Relaxed structures from a DFT study of these cases:
- an O vacancy near the interface of amorphous HfO2 on amorphous InGaZn4O7
- an O vacancy with added N near the interface of amorphous HfO2 on amorphous InGaZn4O7

They can include metastable forms and reference structures, such as a clean host or a free molecule. Learned potentials proposed many of the starting structures, and made any amorphous part.

A periodic cell (Ga11Hf40In11NO156Zn44, charge +2, net moment 1 μB), relaxed in r2SCAN:
263
Lattice="11 0 0 0 11 0 0 0 26.5684" pbc="T T T"
O 4.465 8.578 0.087
O 10.975 7.164 0.486
O 3.023 6.422 0.62
In 1.44 2.592 0.836
O 6.844 8.984 0.941
Zn 7.431 7.117 1.057
O 2.017 9.978 1.184
O 6.238 5.575 1.265
N 9.744 9.782 1.297
Zn 5.818 1.869 1.419
Zn 0.331 10.914 1.425
O 1.325 4.537 1.488
Zn 3 8.326 1.451
O 5.285 10.981 1.58
In 7.834 10.669 1.775
Zn 4.481 5.932 1.994
Zn 3.428 0.105 2.135
O 10.844 1.692 2.091
Zn 10.23 7.897 2.194
O 2.594 1.849 2.446
O 7.667 1.614 2.471
O 5.276 3.394 2.46
Zn 5.625 9.047 2.567
O 8.911 4.193 2.683
Zn 6.921 4.373 2.684
O 8.476 7.289 2.727
Ga 9.253 2.43 2.866
O 4.268 7.773 2.867
Zn 1.472 5.233 3.245
O 3.446 5.446 3.622
O 0.124 6.579 3.624
In 3.71 3.241 3.739
O 7.006 9.953 3.679
Zn 0.971 1.917 3.764
O 10.28 9.23 3.992
O 3.958 10.614 3.991
In 9.017 5.777 4.125
Zn 5.749 0.276 4.395
O 1.715 3.577 4.444
O 2.2 8.395 4.534
O 9.947 1.919 4.57
O 7.064 4.923 4.598
Ga 3.606 7.053 4.64
Zn 8.272 8.833 4.623
Ga 0.42 7.989 4.797
Zn 10.177 10.992 4.808
O 5.03 2.112 4.998
O 1.275 0.353 5.098
Ga 2.733 10.065 5.179
Zn 6.379 3.403 5.485
O 8.277 7.229 5.675
O 5.058 7.429 5.702
O 10.055 5.014 5.848
Zn 1.049 4.743 5.938
Zn 9.56 3.131 6.148
Zn 6.519 6.179 6.1
O 8.872 10.389 6.124
O 2.402 6.143 6.24
O 5.991 10.898 6.389
O 0.109 7.953 6.597
Ga 1.187 1.407 6.658
O 7.765 2.458 6.733
Zn 5.366 9.026 6.747
Zn 4.675 1.374 6.76
Ga 7.678 0.54 6.943
O 0.472 3.057 6.932
O 5.346 4.534 6.869
O 3.291 9.52 6.881
In 9.466 6.606 7.34
O 2.857 1.166 7.391
Zn 10.234 9.594 7.407
Zn 3.713 5.334 7.483
Zn 1.996 7.704 7.569
O 0.061 0.371 7.688
O 7.624 5.559 7.958
O 6.354 8.379 8.341
In 6.577 3.692 8.421
O 5.23 2.057 8.501
Ga 2.672 10.499 8.464
Zn 0.651 3.919 8.74
O 10.686 5.596 8.735
O 7.703 0.31 8.751
O 3.481 6.941 8.84
O 9.405 8.413 8.757
O 1.428 9.157 8.814
O 2.614 4.185 8.874
Zn 3.319 2.395 9.214
Ga 0.233 0.957 9.441
Zn 4.644 8.39 9.44
Zn 5.746 0.579 9.62
In 6.746 6.492 9.602
O 4.198 10.282 9.587
O 2.04 0.813 9.821
O 10.686 2.631 9.825
In 7.717 9.38 9.797
O 5.346 4.93 10.015
In 10.953 8.97 10.329
Zn 8.267 1.391 10.421
O 7.37 3.157 10.403
In 3.289 5.541 10.441
O 10.102 10.903 10.377
Ga 10.287 5.945 10.471
O 6.056 8.026 10.85
O 8.434 6.151 10.878
O 4.078 2.12 11.037
O 6.904 0.012 11.09
O 0.562 7.132 11.062
Zn 5.577 3.384 11.351
In 3.326 0.011 11.519
O 8.94 8.894 11.507
Zn 8.42 4.298 11.635
O 10.42 4.581 11.731
Zn 10.782 2.658 11.783
O 1.584 9.819 11.921
O 2.287 4.609 12.067
O 3.715 6.903 12.099
Zn 2.077 7.98 12.166
Zn 9.412 10.661 12.239
O 9.089 1.633 12.278
Zn 2.755 2.69 12.404
Zn 8.286 7.411 12.544
Ga 5.171 7.97 12.553
O 4.694 9.753 12.582
Zn 6.369 10.788 12.929
O 1.022 1.839 12.996
Zn 0.585 5.47 13.061
O 5.145 4.027 13.152
O 6.529 7.044 13.422
O 3.705 0.962 13.455
O 8.183 4.13 13.565
Zn 3.503 5.157 13.578
Zn 1.044 10.89 13.686
O 6.54 1.624 13.766
Ga 8.263 2.294 13.839
O 1.383 7.152 13.768
O 9.54 6.691 13.872
O 10.206 10.012 13.876
Zn 6.475 5.099 13.977
Zn 10.735 8.156 14.288
O 7.129 9.603 14.287
O 2.968 3.237 14.41
O 10.951 4.299 14.639
Zn 4.075 10.285 14.599
Hf 4.814 2.239 14.666
O 4.5 8.247 14.746
O 2.171 9.779 14.903
Hf 1.147 2.72 14.985
O 9.293 1.535 15.161
Hf 9.283 5.277 15.316
O 3.119 5.793 15.4
Hf 2.566 7.746 15.407
Hf 8.713 10.354 15.351
Hf 6.48 7.853 15.529
O 7.262 5.912 15.61
O 0.957 0.918 15.691
O 4.762 0.697 16.022
O 5.147 3.784 16.01
O 0.62 7.997 16.13
O 8.444 8.363 16.093
O 8.212 3.782 16.233
O 7.512 0.479 16.542
O 10.2 10.037 16.633
O 1.873 3.318 16.821
Hf 1.277 10.28 16.867
Hf 3.429 4.637 17.04
O 5.363 6.549 17.017
O 9.815 6.035 17.116
O 5.853 9.082 17.052
Hf 8.739 2.073 17.188
O 2.86 8.744 17.214
Hf 6.615 4.721 17.359
Hf 10.052 8.048 17.406
Hf 5.826 0.045 17.668
O 10.275 3.518 18.044
O 1.94 0.623 18.184
Hf 4.436 7.895 18.207
O 10.146 1.045 18.296
O 7.249 2.838 18.314
O 2.977 6.168 18.293
Hf 0.926 2.286 18.485
O 4.9 4.254 18.472
O 0.293 9.373 18.634
O 7.699 5.818 18.763
O 8.742 8.636 18.898
O 7.49 0.218 19
O 4.639 9.866 18.994
O 5.116 1.448 19.221
Hf 9.592 5.089 19.16
O 2.322 3.736 19.254
O 0.349 6.8 19.344
Hf 9.384 10.573 19.512
O 5.635 7.386 19.823
Hf 4.223 3.196 20.035
Hf 1.892 5.619 20.047
Hf 7.666 7.614 20.237
Hf 7.204 1.928 20.266
Hf 1.124 8.709 20.31
O 8.64 3.604 20.36
O 0.583 2.011 20.503
O 2.834 7.514 20.539
Hf 4.361 10.919 20.617
O 10.94 4.628 20.739
O 8.975 1.05 20.845
O 9.044 6.403 20.917
O 2.42 10.188 20.998
O 10.942 10.328 21.017
O 5.921 3.361 21.092
O 3.353 1.65 21.159
O 3.579 4.898 21.234
O 8.38 9.484 21.267
O 6.169 0.481 21.442
Hf 9.946 2.693 21.567
Hf 4.711 7.33 21.664
Hf 1.584 0.859 21.843
O 4.785 9.383 21.91
O 0.183 7.991 22.011
O 6.753 7.926 22.128
O 1.449 5.824 22.325
Hf 10.262 5.788 22.407
O 5.777 5.835 22.626
O 7.903 2.492 22.679
Hf 9.873 9.891 22.72
Hf 6.644 9.983 22.698
O 1.788 2.911 22.947
Hf 6.557 4.004 22.944
O 10.802 1.07 22.96
Hf 2.903 4.475 23.12
O 10.369 3.863 23.213
O 8.327 5.411 23.39
O 3.583 7.375 23.366
Hf 1.537 7.562 23.529
O 4.634 3.405 23.599
O 8.933 8.186 23.639
O 8.328 10.826 23.619
O 2.325 0.475 23.818
Hf 7.14 7.004 24.013
O 5.768 0.527 24.235
O 0.277 9.366 24.233
O 0.015 6.514 24.426
Hf 0.476 2.319 24.544
O 6.19 8.85 24.508
Hf 7.752 1.469 24.682
Hf 4.099 1.796 24.83
O 2.499 5.618 24.798
Zn 9.175 4.112 24.886
O 7.206 3.541 24.956
O 9.538 2.071 25.165
O 5.667 6.067 25.197
O 2.203 8.307 25.322
Hf 3.988 7.099 25.448
Hf 9.899 7.945 25.416
O 2.385 2.734 25.515
Hf 1.948 10.339 25.465
O 0.076 4.035 25.776
O 8.266 6.913 25.83
O 3.789 0.044 25.904
Hf 5.684 10.129 26.081
O 0.749 0.819 26.165
O 5.104 2.602 26.305
Zn 5.97 4.387 26.259
O 7.284 0.465 26.394
Hf 1.144 5.657 26.406
O 9.632 9.629 26.54

A periodic cell (Ga11Hf40In11NO156Zn44, charge +4, net moment 1 μB), relaxed in r2SCAN:
263
Lattice="11 0 0 0 11 0 0 0 26.5684" pbc="T T T"
O 4.473 8.575 0.096
O 10.981 7.216 0.48
O 3.02 6.402 0.614
In 1.472 2.587 0.837
Zn 7.421 7.111 1.048
O 6.84 8.996 0.98
O 6.255 5.563 1.241
O 2 9.938 1.203
N 9.663 9.948 1.163
Zn 5.611 1.966 1.427
O 1.303 4.53 1.485
Zn 3.024 8.295 1.477
Zn 0.382 10.944 1.454
O 5.316 0.059 1.57
In 7.609 10.788 1.8
Zn 4.47 5.815 2.005
Zn 3.442 0.06 2.143
O 10.853 1.693 2.096
Zn 10.232 7.714 2.208
O 2.61 1.823 2.449
O 7.645 1.709 2.486
O 5.191 3.506 2.459
Zn 5.694 8.876 2.635
O 8.938 4.21 2.676
Zn 6.939 4.352 2.659
O 8.451 7.279 2.739
Ga 9.271 2.446 2.879
O 4.279 7.694 2.87
Zn 1.451 5.183 3.261
O 3.404 5.414 3.646
O 0.107 6.528 3.647
O 6.988 9.929 3.691
Zn 0.973 1.883 3.776
In 3.687 3.226 3.802
O 10.307 9.204 3.878
O 3.948 10.557 3.98
In 8.996 5.743 4.159
Zn 5.711 0.228 4.427
O 1.691 3.541 4.468
O 2.197 8.36 4.514
O 9.949 1.893 4.57
O 7.049 4.889 4.583
Zn 8.294 8.799 4.589
Ga 3.59 7.009 4.658
Ga 0.416 7.976 4.777
Zn 10.183 10.956 4.769
O 5.03 2.079 4.989
O 1.262 0.312 5.101
Ga 2.722 10.026 5.179
Zn 6.392 3.365 5.481
O 8.276 7.21 5.668
O 5.059 7.401 5.693
O 10.048 4.985 5.869
Zn 1.04 4.719 5.966
Zn 6.51 6.144 6.097
O 8.882 10.354 6.082
Zn 9.564 3.097 6.163
O 2.394 6.124 6.253
O 5.991 10.87 6.402
O 0.095 7.953 6.574
Ga 1.175 1.375 6.665
O 7.765 2.423 6.725
Zn 5.366 8.992 6.744
Zn 4.677 1.358 6.767
Ga 7.693 0.504 6.923
O 5.338 4.496 6.856
O 3.287 9.482 6.876
O 0.465 3.026 6.953
In 9.466 6.585 7.338
O 2.855 1.133 7.376
Zn 10.228 9.582 7.396
Zn 3.714 5.308 7.488
Zn 1.997 7.683 7.567
O 0.048 0.352 7.707
O 7.62 5.535 7.935
O 6.364 8.355 8.336
In 6.577 3.669 8.412
O 5.228 2.036 8.508
Ga 2.68 10.473 8.458
O 7.731 0.281 8.736
O 10.686 5.578 8.74
Zn 0.65 3.897 8.756
O 3.489 6.92 8.844
O 9.404 8.398 8.755
O 1.438 9.128 8.82
O 2.614 4.17 8.873
Zn 3.316 2.38 9.209
Zn 4.649 8.372 9.424
Ga 0.248 0.938 9.459
Zn 5.787 0.541 9.575
In 6.742 6.472 9.575
O 4.222 10.267 9.568
O 2.06 0.788 9.814
In 7.724 9.36 9.8
O 10.733 2.612 9.884
O 5.347 4.916 10.002
In 10.936 8.942 10.304
Zn 8.289 1.383 10.411
O 7.374 3.139 10.396
In 3.292 5.515 10.436
O 10.125 10.883 10.405
Ga 10.285 5.917 10.475
O 6.079 8.012 10.842
O 8.427 6.135 10.865
O 4.044 2.149 11.048
O 6.925 0.004 11.082
O 0.553 7.117 11.071
Zn 5.577 3.376 11.337
In 3.377 0.035 11.49
O 8.943 8.888 11.53
Zn 8.415 4.282 11.628
Zn 10.812 2.652 11.843
O 10.415 4.572 11.757
O 1.631 9.831 11.916
O 2.273 4.621 12.086
O 3.715 6.906 12.1
Zn 2.08 7.976 12.121
O 9.106 1.634 12.273
Zn 9.394 10.655 12.252
Zn 2.757 2.703 12.458
Zn 8.242 7.382 12.507
Ga 5.173 7.989 12.513
O 4.707 9.768 12.568
Zn 6.368 10.805 12.918
Zn 0.599 5.53 13.041
O 1.011 1.825 13.15
O 5.146 4.05 13.127
O 3.739 1.002 13.446
O 6.49 7.074 13.452
O 8.176 4.14 13.571
Zn 3.523 5.21 13.55
Zn 1.062 10.848 13.56
O 6.549 1.632 13.747
Ga 8.268 2.297 13.817
O 9.528 6.696 13.823
O 1.339 7.267 13.768
O 10.209 10.078 13.938
Zn 6.45 5.102 14.032
Zn 10.647 8.191 14.267
O 7.122 9.64 14.324
O 2.995 3.277 14.447
O 0.003 4.348 14.647
Zn 4.077 10.377 14.627
Hf 4.845 2.285 14.658
O 4.468 8.377 14.791
O 2.117 10.039 15.015
O 9.294 1.541 15.143
Hf 1.171 2.798 15.066
Hf 9.28 5.284 15.253
O 3.119 5.946 15.335
Hf 2.545 7.891 15.36
Hf 8.69 10.382 15.38
Hf 6.508 7.898 15.522
O 7.296 5.963 15.63
O 5.241 3.882 15.933
O 4.766 0.769 16.04
O 0.544 8.226 16.098
O 8.543 8.398 16.083
O 8.239 3.793 16.218
O 0.853 1.279 16.284
O 7.499 0.52 16.541
O 1.976 3.528 16.848
O 10.112 10.234 16.884
Hf 3.541 4.812 16.961
O 5.323 6.539 16.985
Hf 1.279 10.349 16.993
Hf 8.773 2.096 17.146
O 9.854 5.976 17.065
O 5.887 9.088 17.062
O 2.841 8.763 17.207
Hf 6.659 4.723 17.359
Hf 10.122 7.936 17.48
Hf 5.819 0.066 17.676
O 10.283 3.398 18.083
Hf 4.439 7.918 18.188
O 10.171 0.937 18.291
Hf 1.061 2.261 18.346
O 7.286 2.834 18.292
O 2.991 6.202 18.325
O 2.06 0.526 18.408
O 4.927 4.257 18.432
O 0.373 9.254 18.643
O 7.737 5.833 18.752
O 8.745 8.568 18.886
O 7.462 0.178 19.001
O 4.628 9.872 18.985
O 5.129 1.464 19.212
Hf 9.626 5.06 19.16
O 0.244 6.651 19.209
O 2.301 3.708 19.322
Hf 9.31 10.488 19.529
O 5.623 7.362 19.797
Hf 4.226 3.22 20.01
Hf 1.862 5.601 20.031
Hf 7.66 7.555 20.224
Hf 7.196 1.934 20.255
O 0.57 1.99 20.424
O 8.629 3.614 20.368
Hf 1.188 8.792 20.372
O 2.795 7.511 20.57
Hf 4.363 10.934 20.611
O 8.973 1.059 20.774
O 10.937 4.6 20.755
O 9.047 6.373 20.933
O 10.92 10.34 20.994
O 5.922 3.369 21.074
O 2.433 10.213 21.083
O 3.386 1.675 21.166
O 3.591 4.937 21.22
O 8.385 9.471 21.249
O 6.168 0.474 21.428
Hf 9.967 2.68 21.518
Hf 4.708 7.297 21.641
Hf 1.587 0.933 21.807
O 4.783 9.363 21.878
O 0.221 8.02 22.017
O 6.75 7.916 22.111
O 1.429 5.805 22.319
Hf 10.247 5.745 22.423
O 5.81 5.821 22.599
O 7.888 2.457 22.654
Hf 9.889 9.889 22.712
Hf 6.63 9.966 22.677
O 10.806 1.074 22.933
O 1.788 2.922 22.921
Hf 6.562 3.985 22.93
Hf 2.912 4.487 23.104
O 10.357 3.829 23.203
O 8.333 5.394 23.423
O 3.599 7.301 23.351
Hf 1.563 7.529 23.513
O 4.631 3.407 23.579
O 8.943 8.162 23.607
O 8.326 10.802 23.591
O 2.314 0.506 23.83
Hf 7.129 6.994 23.988
O 5.745 0.517 24.221
O 0.227 9.373 24.294
O 0.01 6.509 24.43
Hf 0.468 2.321 24.531
O 6.187 8.847 24.496
Hf 7.755 1.454 24.645
Hf 4.077 1.795 24.794
O 2.471 5.623 24.792
O 7.202 3.511 24.942
Zn 9.166 4.085 24.895
O 9.538 2.042 25.157
O 5.667 6.067 25.174
O 2.245 8.33 25.267
Hf 9.904 7.93 25.363
Hf 1.954 10.351 25.45
O 2.366 2.747 25.498
Hf 3.987 7.088 25.46
O 0.056 4.042 25.763
O 8.256 6.962 25.826
O 3.783 0.059 25.924
Hf 5.667 10.131 26.052
O 0.754 0.813 26.181
Zn 5.98 4.393 26.227
O 7.295 0.417 26.339
O 5.056 2.642 26.273
Hf 1.132 5.649 26.406
O 9.532 9.709 26.521

A periodic cell (Ga11Hf40In11NO156Zn44, charge +2, net moment 1 μB), relaxed in r2SCAN:
263
Lattice="11 0 0 0 11 0 0 0 26.5684" pbc="T T T"
O 4.462 8.573 0.09
O 10.973 7.155 0.483
O 3.016 6.417 0.613
In 1.425 2.587 0.824
O 6.843 8.983 0.931
Zn 7.421 7.115 1.056
O 2.003 9.971 1.181
O 6.232 5.571 1.266
N 9.736 9.767 1.294
Zn 5.811 1.859 1.4
Zn 2.984 8.319 1.439
Zn 0.32 10.908 1.414
O 1.318 4.529 1.483
O 5.27 10.972 1.576
In 7.828 10.668 1.765
Zn 4.471 5.93 1.983
Zn 3.413 0.099 2.126
O 10.834 1.683 2.089
Zn 10.23 7.889 2.185
O 2.581 1.844 2.438
O 7.658 1.608 2.474
O 5.274 3.38 2.455
Zn 5.608 9.05 2.543
O 8.907 4.187 2.672
Zn 6.915 4.363 2.676
O 8.47 7.292 2.736
Ga 9.245 2.423 2.861
O 4.258 7.77 2.859
Zn 1.468 5.222 3.24
O 3.441 5.438 3.616
O 0.117 6.567 3.621
In 3.704 3.23 3.727
O 6.995 9.943 3.667
Zn 0.965 1.908 3.759
O 10.277 9.217 3.983
O 3.945 10.613 3.987
In 9.019 5.761 4.118
Zn 5.741 0.266 4.385
O 1.711 3.566 4.444
O 2.193 8.384 4.532
O 9.939 1.913 4.566
O 7.065 4.91 4.592
Ga 3.606 7.049 4.623
Zn 8.264 8.786 4.557
Ga 0.414 7.977 4.794
Zn 10.162 10.982 4.786
O 5.023 2.103 4.992
O 1.261 0.34 5.097
Ga 2.723 10.057 5.173
Zn 6.371 3.393 5.472
O 8.277 7.216 5.667
O 5.053 7.416 5.696
O 10.055 5.001 5.845
Zn 1.049 4.724 5.939
Zn 9.554 3.121 6.142
Zn 6.519 6.169 6.088
O 8.868 10.39 6.111
O 2.393 6.132 6.241
O 5.984 10.891 6.386
O 0.104 7.947 6.596
Ga 1.176 1.389 6.66
O 7.759 2.451 6.731
Zn 5.367 9.017 6.731
Zn 4.667 1.369 6.753
Ga 7.675 0.532 6.929
O 0.46 3.039 6.939
O 5.346 4.523 6.861
O 3.285 9.503 6.873
In 9.467 6.589 7.33
O 2.852 1.151 7.383
Zn 10.21 9.59 7.38
Zn 3.714 5.326 7.469
Zn 2 7.694 7.559
O 0.068 0.349 7.707
O 7.627 5.546 7.949
O 6.355 8.364 8.327
In 6.579 3.679 8.409
O 5.226 2.047 8.501
Ga 2.678 10.483 8.457
O 7.712 0.3 8.741
Zn 0.651 3.898 8.746
O 10.667 5.564 8.739
O 9.395 8.405 8.74
O 3.487 6.922 8.837
O 1.45 9.13 8.83
O 2.614 4.172 8.864
Zn 3.318 2.385 9.211
Zn 4.647 8.373 9.422
Ga 0.251 0.939 9.458
Zn 5.777 0.556 9.583
In 6.751 6.474 9.592
O 4.223 10.273 9.561
O 2.062 0.796 9.818
In 7.707 9.364 9.786
O 10.74 2.615 9.884
O 5.349 4.915 10.001
In 10.925 8.94 10.291
Zn 8.279 1.392 10.417
O 7.377 3.15 10.396
In 3.294 5.511 10.429
O 10.116 10.883 10.388
Ga 10.284 5.909 10.478
O 6.071 8.014 10.836
O 8.432 6.129 10.881
O 0.556 7.117 11.042
O 6.922 0.01 11.086
O 4.053 2.142 11.05
Zn 5.582 3.377 11.341
In 3.38 0.028 11.493
O 8.928 8.871 11.494
Zn 8.417 4.283 11.652
Zn 10.81 2.645 11.849
O 10.425 4.569 11.763
O 1.636 9.829 11.895
O 2.281 4.606 12.077
O 3.729 6.9 12.074
Zn 2.096 7.976 12.084
Zn 9.361 10.645 12.223
O 9.1 1.635 12.275
Zn 2.756 2.687 12.466
Zn 8.265 7.39 12.539
Ga 5.178 7.981 12.529
O 4.715 9.762 12.548
Zn 6.375 10.792 12.931
O 1.008 1.819 13.15
O 5.154 4.039 13.129
Zn 0.59 5.52 13.064
O 6.499 7.047 13.441
O 3.736 0.976 13.454
Zn 3.531 5.193 13.538
O 8.185 4.132 13.583
Zn 1.045 10.834 13.552
O 1.382 7.248 13.717
O 6.553 1.626 13.758
Ga 8.275 2.294 13.839
O 10.213 10.031 13.847
O 9.542 6.695 13.854
Zn 6.463 5.081 14.042
Zn 10.71 8.174 14.289
O 7.158 9.611 14.281
O 2.997 3.252 14.443
Zn 4.06 10.35 14.632
Hf 4.847 2.267 14.672
O 10.998 4.357 14.671
O 4.481 8.367 14.756
O 2.085 9.99 15.002
O 9.301 1.522 15.149
Hf 1.169 2.802 15.084
Hf 9.292 5.304 15.33
O 3.147 5.91 15.318
Hf 2.539 7.841 15.367
Hf 8.741 10.364 15.359
Hf 6.493 7.884 15.523
O 7.286 5.945 15.636
O 5.24 3.857 15.937
O 4.784 0.749 16.043
O 0.616 7.918 16.101
O 8.459 8.377 16.1
O 8.253 3.791 16.233
O 0.838 1.28 16.276
O 7.556 0.462 16.579
O 10.273 10.03 16.583
O 1.974 3.522 16.854
Hf 3.538 4.796 16.974
O 5.314 6.535 16.989
Hf 1.301 10.367 16.997
O 9.81 6.038 17.135
O 5.868 9.082 17.056
Hf 8.799 2.076 17.189
O 2.852 8.777 17.203
Hf 6.66 4.7 17.374
Hf 10.085 8.052 17.405
Hf 5.848 0.053 17.692
O 10.298 3.505 18.045
Hf 4.432 7.912 18.199
O 10.127 1.009 18.343
O 7.274 2.811 18.294
O 2.995 6.194 18.319
O 2.053 0.57 18.403
Hf 0.989 2.265 18.377
O 4.918 4.234 18.437
O 0.322 9.358 18.625
O 7.701 5.814 18.767
O 8.761 8.628 18.901
O 7.456 0.188 19.046
O 4.644 9.867 18.987
O 5.118 1.451 19.221
Hf 9.607 5.088 19.161
O 2.288 3.701 19.333
O 0.343 6.79 19.337
Hf 9.357 10.571 19.544
O 5.63 7.383 19.808
Hf 4.206 3.191 20.013
Hf 1.881 5.597 20.057
Hf 7.665 7.611 20.234
Hf 7.19 1.926 20.283
O 8.639 3.594 20.347
Hf 1.121 8.698 20.328
O 0.562 1.994 20.46
O 2.816 7.513 20.561
Hf 4.34 10.914 20.615
O 10.932 4.63 20.744
O 8.948 1.041 20.876
O 9.037 6.396 20.918
O 2.409 10.17 21.041
O 10.923 10.31 21.014
O 5.908 3.368 21.081
O 3.361 1.651 21.172
O 3.595 4.922 21.229
O 8.362 9.474 21.278
O 6.141 0.481 21.452
Hf 9.962 2.685 21.537
Hf 4.702 7.308 21.653
Hf 1.57 0.875 21.805
O 4.782 9.367 21.89
O 0.172 7.977 22.016
O 6.745 7.91 22.124
O 1.444 5.813 22.321
Hf 10.249 5.78 22.412
O 5.769 5.828 22.635
O 7.872 2.48 22.675
Hf 9.864 9.886 22.726
Hf 6.628 9.972 22.692
O 10.799 1.067 22.943
O 1.778 2.922 22.927
Hf 6.542 3.993 22.942
Hf 2.905 4.475 23.111
O 10.358 3.849 23.202
O 8.321 5.403 23.392
O 3.583 7.367 23.361
Hf 1.538 7.553 23.524
O 4.626 3.395 23.594
O 8.927 8.175 23.639
O 8.315 10.813 23.622
O 2.3 0.499 23.822
Hf 7.131 6.994 24.01
O 5.756 0.514 24.237
O 0.267 9.362 24.234
O 0.013 6.507 24.426
Hf 0.474 2.312 24.523
O 6.173 8.838 24.503
Hf 7.743 1.465 24.67
Hf 4.081 1.786 24.819
O 2.495 5.617 24.79
Zn 9.167 4.097 24.88
O 7.199 3.534 24.959
O 9.533 2.058 25.148
O 5.661 6.061 25.202
O 2.204 8.309 25.311
Hf 3.986 7.099 25.442
Hf 9.893 7.936 25.414
O 2.374 2.738 25.505
Hf 1.932 10.341 25.45
O 0.066 4.026 25.769
O 8.26 6.909 25.832
O 3.775 0.035 25.898
Hf 5.673 10.127 26.071
O 0.739 0.819 26.165
O 5.084 2.598 26.298
Zn 5.958 4.378 26.256
O 7.266 0.472 26.394
Hf 1.137 5.647 26.396
O 9.622 9.626 26.534
